Relaxed structures from a DFT study of an O vacancy holding one H in amorphous In-Ga-Zn oxide (In:Ga:Zn = 5:1:3)

They can include metastable forms and reference structures, such as a clean host or a free molecule. Learned potentials proposed many of the starting structures, and made any amorphous part.

A periodic cell (Ga8HIn40O95Zn24, charge +1), relaxed in r2SCAN:
168
Lattice="12.8931 0 0 0 12.8931 0 0 0 12.8931" pbc="T T T"
In 9.759 8.474 0.081
In 5.792 10.216 0.147
In 0.967 10.616 0.071
O 4.01 3.972 0.153
O 11.511 1.479 0.423
In 6.328 6.786 0.366
O 1.557 2.67 0.472
Zn 0.265 4.177 0.633
O 4.788 11.959 0.612
O 8.896 12.578 0.641
O 4.196 6.831 0.8
O 1.978 12.33 0.846
Zn 2.904 5.324 1.048
O 6.075 1.884 1.104
O 8.218 7.263 1.142
O 0.077 9.166 1.109
O 6.993 4.8 1.243
Zn 8.009 1.371 1.323
In 3.434 2.264 1.371
O 9.387 2.812 1.359
In 9.176 5 1.353
O 1.079 5.755 1.413
O 7.287 10.175 1.561
Zn 0.916 7.6 1.772
O 4.593 9.563 1.818
O 10.566 6.422 2.026
O 9.975 9.413 2.045
In 8.888 11.315 2.307
In 3.676 11.811 2.312
O 12.234 3.786 2.424
Ga 4.21 7.838 2.418
In 11.146 1.878 2.476
Zn 11.823 9.495 2.632
O 2.742 3.768 2.776
O 3.856 0.951 2.898
O 2.458 7.847 2.939
O 5.46 6.614 3.097
In 9.093 7.599 3.133
O 7.468 0.831 3.191
O 0.19 1.216 3.213
Zn 5.687 1.525 3.162
In 6.658 4.944 3.3
In 12.061 5.751 3.298
In 6.235 9.823 3.367
O 10.087 12.787 3.403
O 8.678 5.3 3.496
O 12.563 7.799 3.476
In 0.953 3.178 3.677
O 2.314 11.222 3.819
O 5.505 3.361 3.948
O 5.229 11.606 3.929
Zn 3.777 4.324 4.23
Zn 2.742 9.396 4.227
O 12.087 10.662 4.245
O 8.057 10.845 4.229
Ga 8.813 1.256 4.35
O 7.351 8.196 4.331
O 4.595 8.745 4.29
O 10.307 2.385 4.365
In 0.54 12.425 4.388
O 0.936 5.316 4.532
Zn 2.084 6.833 4.586
Ga 5.47 7.209 4.974
O 10.107 8.218 4.972
In 9.423 4.17 5.12
O 11.21 5.218 5.199
O 3.802 6.094 5.249
Zn 6.795 12.194 5.204
In 10.321 11.707 5.306
O 7.878 2.783 5.439
O 6.539 5.574 5.436
In 12.255 8.669 5.353
In 3.731 12.122 5.364
O 1.545 8.531 5.528
O 8.552 0.133 5.831
O 2.003 0.281 5.752
O 0.763 2.973 5.801
In 8.394 9.389 5.811
O 5.282 0.444 6.041
O 12.003 12.871 6.016
O 3.729 3.519 6.088
In 5.968 3.553 6.088
Zn 10.178 6.758 6.338
Zn 2.434 2.067 6.419
In 0.163 5.202 6.532
O 3.741 10.414 6.635
In 12.06 2.028 6.682
O 5.718 7.933 6.731
O 6.806 10.721 6.771
Ga 3.588 5.234 6.919
O 12.045 7.113 6.947
O 9.049 5.251 6.965
Zn 8.271 1.642 7.077
O 12.585 9.939 7.068
In 7.169 6.407 7.307
In 1.914 9.565 7.27
Ga 5.328 9.656 7.27
O 8.65 7.989 7.387
O 10.146 2.25 7.451
O 1.992 5.73 7.598
O 5.266 5.088 7.728
Zn 12.638 11.99 7.691
Ga 5.015 1.039 7.76
O 6.348 2.355 7.755
H 12.142 9.517 7.834
Zn 10.005 10.647 7.939
O 3.271 1.475 8.119
O 12.192 4.025 8.053
Zn 7.393 11.944 8.26
O 12.838 1.175 8.496
O 1.416 11.333 8.515
In 10.026 4.109 8.558
O 8.413 0.705 8.846
Zn 11.568 7.325 8.821
O 5.851 0.05 9.048
O 2.224 8.471 8.956
O 11.178 11.786 9.005
O 10.747 9.08 9.075
O 5.204 9.746 9.13
In 1.91 0.373 9.213
In 10.542 0.878 9.262
O 8.037 4.062 9.446
O 6.979 6.891 9.352
In 8.663 8.577 9.435
O 8.409 10.684 9.386
O 10.302 5.913 9.718
In 2.065 6.367 9.717
In 7.093 2.156 9.795
In 5.44 5.094 9.803
In 0.13 3.258 9.934
Zn 5.426 8.064 10.016
Zn 5.16 11.464 10.032
O 2.045 4.224 10.081
O 12.838 6.651 10.079
O 10.845 2.781 10.171
O 4.117 6.621 10.164
In 2.207 10.092 10.194
O 3.254 11.97 10.356
O 5.235 3.146 10.549
Zn 11.416 10.441 10.515
In 8.363 5.745 10.743
O 1.347 1.61 10.824
O 0.244 9.642 11.047
O 9.887 0.437 11.21
In 3.114 2.95 11.292
Ga 11.305 5.671 11.345
O 8.631 7.791 11.324
In 8.536 11.735 11.33
Ga 0.175 7.848 11.548
O 6.471 11.766 11.57
O 6.488 5.419 11.652
O 7.702 2.232 11.82
O 12.42 4.284 11.757
O 1.868 7.232 11.788
O 5.576 8.438 11.989
O 10.06 10.396 11.972
In 9.905 2.527 12.099
O 9.699 4.808 12.179
O 11.438 7.316 12.248
O 2.88 9.955 12.184
O 12.558 12.06 12.211
Zn 3.3 12.315 12.244
O 3.926 1.305 12.314
Zn 3.537 8.032 12.251
Zn 5.786 0.506 12.642
In 6.129 3.53 12.643
In 0.612 0.947 12.793
Zn 10.779 12.504 12.799

A periodic cell (Ga8HIn40O95Zn24, charge +1), relaxed in HSE06:
168
Lattice="12.8931 0 0 0 12.8931 0 0 0 12.8931" pbc="T T T"
O 4.011 3.968 0.137
In 9.753 8.473 0.06
In 0.936 10.628 0.094
In 5.817 10.224 0.165
In 6.359 6.813 0.294
O 11.515 1.501 0.42
O 1.528 2.666 0.46
O 4.761 11.928 0.608
Zn 0.274 4.191 0.656
O 8.912 12.561 0.663
Zn 2.922 5.427 0.817
O 4.257 6.875 0.768
O 1.95 12.34 0.844
O 6.133 1.891 1.059
O 8.22 7.281 1.114
O 0.106 9.168 1.144
O 6.981 4.835 1.228
Zn 8.044 1.369 1.321
O 9.4 2.836 1.32
In 9.156 5.007 1.346
O 1.147 5.767 1.331
In 3.37 2.309 1.378
O 7.289 10.183 1.575
Zn 0.906 7.576 1.815
O 4.622 9.529 1.81
O 9.975 9.403 2.032
O 10.543 6.402 2.054
In 8.886 11.299 2.325
In 3.671 11.851 2.317
Ga 4.219 7.824 2.423
In 11.155 1.931 2.454
O 12.243 3.822 2.45
Zn 11.82 9.483 2.641
O 3.894 0.975 2.83
O 2.697 3.687 2.86
O 2.471 7.835 2.947
Zn 5.706 1.575 3.113
O 5.395 6.574 3.142
In 9.087 7.612 3.113
O 7.47 0.842 3.176
O 0.147 1.229 3.248
In 6.649 4.97 3.29
In 11.995 5.745 3.37
In 6.219 9.82 3.366
O 10.074 12.736 3.434
O 8.659 5.287 3.491
O 12.553 7.772 3.495
In 0.918 3.178 3.727
O 2.312 11.229 3.799
O 5.526 3.384 3.949
O 5.198 11.595 3.922
Zn 3.784 4.312 4.236
Zn 2.738 9.396 4.209
O 8.012 10.834 4.224
Ga 8.822 1.211 4.33
O 10.24 2.401 4.282
O 7.366 8.192 4.288
O 4.597 8.742 4.293
O 12.109 10.655 4.252
In 0.537 12.428 4.383
O 0.892 5.324 4.566
Zn 2.064 6.828 4.591
Ga 5.418 7.187 4.994
O 10.114 8.211 4.961
In 9.387 4.159 5.116
O 11.183 5.171 5.237
Zn 6.786 12.18 5.217
O 3.77 6.083 5.278
In 10.34 11.699 5.325
O 6.53 5.578 5.446
In 12.257 8.674 5.36
In 3.729 12.094 5.373
O 7.87 2.783 5.474
O 1.54 8.546 5.529
O 2.023 0.287 5.705
O 8.554 0.128 5.826
O 0.764 2.97 5.839
In 8.386 9.378 5.776
O 12.017 12.866 6.019
O 5.271 0.397 6.069
O 3.754 3.509 6.103
In 5.979 3.561 6.097
Zn 10.179 6.75 6.327
Zn 2.46 2.054 6.413
In 0.166 5.192 6.566
O 3.736 10.395 6.635
In 12.106 2 6.739
O 5.72 7.931 6.722
O 6.817 10.703 6.768
Ga 3.588 5.212 6.935
O 12.046 7.098 6.944
O 9.047 5.253 6.968
Zn 8.298 1.64 7.067
O 12.589 9.919 7.083
In 7.178 6.419 7.293
In 1.918 9.551 7.276
Ga 5.334 9.655 7.263
O 8.641 8.011 7.373
O 10.187 2.247 7.455
O 1.998 5.703 7.627
O 5.271 5.086 7.732
Zn 12.629 11.975 7.709
Ga 5.02 1.025 7.772
O 6.327 2.354 7.765
H 12.131 9.502 7.837
Zn 10.008 10.639 7.947
O 3.271 1.446 8.122
O 12.222 4.015 8.095
Zn 7.39 11.936 8.267
O 12.847 1.117 8.508
In 10.055 4.104 8.547
O 1.423 11.327 8.511
O 8.417 0.723 8.834
Zn 11.588 7.314 8.828
O 2.224 8.49 8.972
O 11.165 11.787 9.02
O 5.857 0.035 9.053
O 10.746 9.065 9.071
O 5.225 9.748 9.116
In 1.91 0.367 9.215
In 10.532 0.87 9.278
O 6.995 6.888 9.331
O 8.079 4.062 9.42
In 8.664 8.58 9.42
O 8.414 10.679 9.389
O 10.331 5.894 9.718
In 2.084 6.375 9.725
In 7.116 2.18 9.775
In 5.444 5.091 9.791
In 0.139 3.292 9.986
Zn 5.427 8.062 9.993
Zn 5.149 11.458 10.037
O 2.052 4.236 10.136
O 4.131 6.611 10.125
O 12.867 6.665 10.09
O 10.867 2.763 10.178
In 2.16 10.109 10.198
O 3.238 11.967 10.358
O 5.247 3.155 10.548
Zn 11.395 10.42 10.518
In 8.377 5.736 10.706
O 1.347 1.617 10.813
O 0.229 9.639 11.07
O 9.855 0.436 11.213
In 3.139 2.929 11.277
O 8.65 7.772 11.293
In 8.531 11.725 11.338
Ga 11.292 5.686 11.365
O 6.506 5.419 11.622
Ga 0.2 7.841 11.561
O 6.477 11.762 11.59
O 7.734 2.3 11.775
O 12.401 4.302 11.776
O 1.91 7.253 11.784
O 5.595 8.479 11.963
O 10.026 10.373 11.957
In 9.902 2.554 12.082
O 9.688 4.836 12.178
O 2.83 9.991 12.181
O 12.541 12.066 12.232
O 3.903 1.307 12.334
O 11.451 7.328 12.257
Zn 3.549 8.124 12.278
Zn 3.276 12.307 12.251
In 6.148 3.54 12.632
Zn 5.745 0.495 12.666
In 0.604 0.949 12.774
Zn 10.767 12.542 12.805

A periodic cell (Ga8HIn40O95Zn24, charge +1), relaxed in r2SCAN:
168
Lattice="12.8931 0 0 0 12.8931 0 0 0 12.8931" pbc="T T T"
Zn 10.729 12.588 0
O 3.955 4.002 0.116
In 5.755 10.194 0.098
In 6.366 6.769 0.282
O 11.619 1.461 0.447
O 1.593 2.624 0.486
Zn 0.288 4.119 0.618
O 4.899 12.024 0.619
O 8.769 12.592 0.607
O 4.218 6.812 0.759
O 2.053 12.263 0.792
O 0.133 9.163 1.012
Zn 2.894 5.323 1.058
O 8.219 7.268 1.114
O 9.397 2.8 1.223
O 6.968 4.806 1.239
Zn 7.941 1.429 1.271
O 5.902 2.029 1.281
In 9.133 4.997 1.319
In 3.522 2.257 1.397
O 1.051 5.716 1.4
O 7.236 10.19 1.6
Zn 0.893 7.572 1.674
O 4.54 9.564 1.785
O 10.544 6.387 2.001
O 9.978 9.396 1.96
In 8.887 11.272 2.221
In 3.725 11.813 2.269
O 12.216 3.768 2.403
Ga 4.152 7.801 2.363
In 11.123 1.88 2.468
Zn 11.844 9.517 2.487
O 2.763 3.776 2.743
O 2.404 7.848 2.884
O 3.814 0.907 2.99
O 10.1 0.003 3.077
In 9.136 7.638 3.072
O 7.441 0.86 3.177
O 0.196 1.207 3.159
In 12.057 5.753 3.246
O 5.277 6.512 3.166
Zn 5.646 1.549 3.257
In 6.62 4.96 3.291
In 6.128 9.746 3.301
O 12.492 7.832 3.414
O 8.634 5.317 3.482
In 0.965 3.163 3.611
O 2.361 11.223 3.757
O 5.485 3.396 4.02
O 12.048 10.754 4.049
O 5.369 11.562 3.959
Zn 3.742 4.354 4.229
O 7.332 8.231 4.163
Zn 2.707 9.394 4.219
O 10.244 2.429 4.338
O 4.531 8.694 4.255
In 0.579 12.419 4.305
Ga 8.676 1.431 4.363
O 8.584 10.818 4.393
O 0.904 5.318 4.48
Zn 2.015 6.852 4.529
In 10.369 11.915 4.905
Ga 5.298 7.145 5.017
O 10.047 8.258 4.991
In 9.394 4.242 5.115
O 11.176 5.283 5.162
Zn 6.861 12.158 5.242
O 3.679 6.098 5.312
In 12.187 8.726 5.284
In 3.739 12.137 5.3
O 7.84 2.84 5.463
O 6.501 5.624 5.466
O 1.459 8.531 5.462
O 0.735 2.963 5.704
O 1.959 0.202 5.757
O 8.61 0.167 5.768
In 8.193 9.239 5.792
O 11.925 0.024 5.902
O 5.312 0.433 5.972
O 3.623 3.481 6.045
In 5.882 3.613 6.138
Zn 2.328 2.018 6.437
Zn 10.157 6.803 6.378
In 0.102 5.238 6.468
O 3.651 10.359 6.47
In 12.021 2.074 6.606
O 5.79 8.019 6.665
O 12.48 10.174 6.806
O 6.793 10.694 6.794
Ga 3.438 5.145 6.931
O 12.022 7.162 6.943
O 9.04 5.245 6.99
Zn 8.238 1.66 7.08
In 1.741 9.6 7.197
In 7.185 6.438 7.304
Ga 5.197 9.685 7.265
O 10.14 2.161 7.431
O 8.694 8.031 7.416
Zn 12.811 12.185 7.549
O 1.869 5.663 7.624
Ga 5.03 1.006 7.693
O 6.324 2.357 7.735
O 5.102 5.058 7.716
O 12.157 4.006 7.946
O 3.304 1.445 8.058
O 0.234 1.266 8.268
Zn 11.345 10.086 8.281
Zn 7.467 11.898 8.33
In 10.033 4.009 8.548
O 1.481 11.316 8.455
O 8.348 0.76 8.829
Zn 11.542 7.17 8.821
O 1.954 8.408 8.848
O 5.841 12.88 8.968
O 4.642 9.766 9.078
O 11.492 11.861 9.108
In 1.991 0.343 9.201
In 10.407 0.749 9.259
O 6.867 6.548 9.311
H 6.863 9.115 9.323
O 10.758 8.826 9.452
In 8.658 8.863 9.496
O 8.677 10.975 9.468
O 8.196 3.827 9.607
O 10.322 5.783 9.704
In 2.01 6.382 9.703
In 6.968 2.119 9.809
In 0.174 3.163 9.784
In 5.295 5.151 9.811
O 11 2.641 10.042
Zn 5.606 8.145 9.956
In 2.453 10.001 10.046
Zn 5.16 11.432 9.994
O 1.98 4.231 10.106
O 12.795 6.542 10.143
O 4.076 6.788 10.194
O 3.263 11.994 10.361
O 5.11 3.198 10.485
In 8.356 5.702 10.658
O 1.334 1.557 10.812
Zn 11.601 10.8 10.872
O 0.355 9.687 10.995
O 9.884 0.562 11.285
In 3.054 2.945 11.317
Ga 11.335 5.663 11.336
O 8.601 7.737 11.262
In 8.501 11.833 11.404
Ga 0.14 7.904 11.49
O 6.435 11.568 11.485
O 6.487 5.345 11.638
O 12.251 4.102 11.811
O 1.815 7.237 11.787
O 7.17 1.816 11.869
O 5.642 8.398 11.956
In 10.352 2.69 12.082
Zn 3.6 7.889 12.075
O 3.059 9.891 12.075
O 10.046 10.461 12.054
O 9.687 4.819 12.158
Zn 3.405 12.331 12.217
O 3.917 1.326 12.333
O 11.454 7.302 12.262
O 12.529 11.985 12.32
Zn 5.819 0.599 12.62
In 6.032 3.528 12.646
In 0.686 0.876 12.799
In 9.742 8.454 12.873
In 1.144 10.537 12.863

A periodic cell (Ga8HIn40O95Zn24, charge +1), relaxed in HSE06:
168
Lattice="12.8931 0 0 0 12.8931 0 0 0 12.8931" pbc="T T T"
Zn 10.711 12.636 0.031
O 3.953 3.99 0.115
In 5.784 10.198 0.122
In 6.387 6.777 0.243
O 11.631 1.494 0.442
O 1.581 2.615 0.469
Zn 0.285 4.112 0.635
O 4.885 12.006 0.616
O 8.747 12.577 0.601
O 4.254 6.819 0.756
O 2.033 12.266 0.778
Zn 2.902 5.354 0.99
O 0.161 9.171 1.042
O 8.224 7.277 1.09
O 9.402 2.813 1.188
O 6.957 4.828 1.242
Zn 7.957 1.431 1.262
O 5.92 2.038 1.258
In 9.115 4.994 1.316
In 3.483 2.268 1.384
O 1.075 5.716 1.366
O 7.237 10.202 1.628
Zn 0.888 7.561 1.707
O 4.566 9.539 1.788
O 9.992 9.38 1.936
O 10.526 6.356 2.029
In 8.911 11.247 2.202
In 3.726 11.837 2.267
O 12.214 3.772 2.426
Ga 4.165 7.789 2.368
In 11.119 1.877 2.464
Zn 11.851 9.517 2.499
O 2.735 3.734 2.773
O 3.825 0.921 2.944
O 2.421 7.831 2.891
In 9.143 7.651 3.046
O 10.205 12.823 2.954
O 7.446 0.89 3.167
O 0.177 1.214 3.19
Zn 5.642 1.587 3.219
O 5.256 6.509 3.206
In 6.607 4.988 3.296
In 12.029 5.743 3.281
In 6.116 9.74 3.309
O 12.495 7.813 3.428
O 8.611 5.312 3.485
In 0.944 3.16 3.636
O 2.381 11.226 3.742
O 5.507 3.415 4.039
O 5.367 11.554 3.96
O 7.377 8.276 4.136
O 12.078 10.756 4.066
Zn 3.74 4.323 4.232
Zn 2.705 9.388 4.198
O 10.159 2.439 4.269
O 4.534 8.692 4.27
In 0.59 12.419 4.297
Ga 8.58 1.512 4.4
O 8.657 10.844 4.391
O 0.876 5.317 4.503
Zn 1.991 6.85 4.535
In 10.387 11.991 4.843
O 10.075 8.252 4.969
In 9.382 4.26 5.113
Ga 5.238 7.129 5.057
O 11.172 5.252 5.178
O 3.643 6.076 5.326
In 12.199 8.74 5.287
In 3.746 12.1 5.314
Zn 6.853 12.156 5.252
O 7.828 2.888 5.516
O 6.482 5.639 5.493
O 1.464 8.548 5.464
O 1.977 0.184 5.727
O 8.594 0.2 5.742
O 0.731 2.952 5.719
In 8.247 9.264 5.751
O 11.925 0.034 5.899
O 5.299 0.402 5.986
O 3.623 3.465 6.05
In 5.869 3.639 6.169
Zn 2.336 1.992 6.432
Zn 10.166 6.809 6.363
In 0.094 5.231 6.487
O 3.657 10.353 6.492
In 12.054 2.059 6.657
O 5.754 8 6.683
O 12.497 10.156 6.827
O 6.812 10.674 6.773
Ga 3.41 5.119 6.938
O 12.026 7.148 6.938
O 9.052 5.256 6.991
Zn 8.253 1.666 7.098
In 1.749 9.594 7.206
In 7.207 6.476 7.288
Ga 5.213 9.679 7.271
O 10.164 2.161 7.44
O 8.693 8.055 7.377
O 1.855 5.647 7.646
Zn 12.806 12.175 7.554
Ga 5.035 0.99 7.698
O 6.313 2.351 7.741
O 5.061 5.035 7.727
O 12.174 3.992 7.967
O 3.309 1.417 8.057
O 0.264 1.241 8.27
Zn 11.341 10.103 8.291
Zn 7.469 11.888 8.332
In 10.052 4.007 8.545
O 1.484 11.311 8.463
O 8.348 0.763 8.832
Zn 11.551 7.168 8.822
O 1.965 8.418 8.858
O 5.847 12.858 8.959
O 4.662 9.764 9.081
O 11.472 11.873 9.111
In 2.002 0.332 9.202
H 6.878 9.071 9.238
In 10.389 0.75 9.284
O 6.877 6.507 9.287
O 10.738 8.814 9.418
In 8.655 8.864 9.488
O 8.657 10.966 9.488
O 8.232 3.808 9.606
O 10.335 5.766 9.705
In 2.015 6.385 9.714
In 6.972 2.134 9.803
In 0.181 3.166 9.81
In 5.296 5.155 9.802
Zn 5.601 8.14 9.955
Zn 5.161 11.429 10.009
O 11.022 2.624 10.051
O 1.971 4.23 10.135
In 2.438 10.008 10.052
O 12.801 6.554 10.151
O 4.079 6.776 10.198
O 3.259 11.986 10.363
O 5.102 3.216 10.479
In 8.364 5.687 10.638
O 1.34 1.55 10.803
Zn 11.587 10.821 10.897
O 0.336 9.694 11.009
O 8.605 7.72 11.235
O 9.866 0.563 11.295
In 3.066 2.939 11.307
Ga 11.333 5.674 11.34
In 8.499 11.826 11.413
Ga 0.147 7.908 11.49
O 6.441 11.556 11.502
O 6.502 5.337 11.629
O 7.135 1.829 11.844
O 12.239 4.115 11.818
O 1.826 7.249 11.771
O 5.656 8.418 11.959
O 10.017 10.437 12.042
In 10.374 2.72 12.082
Zn 3.605 7.916 12.088
O 3.019 9.898 12.071
O 9.683 4.835 12.16
Zn 3.396 12.322 12.221
O 3.9 1.326 12.336
O 11.457 7.311 12.262
O 12.504 11.993 12.343
Zn 5.799 0.609 12.623
In 6.03 3.537 12.646
In 0.679 0.876 12.78
In 9.737 8.447 12.843
In 1.12 10.545 12.869
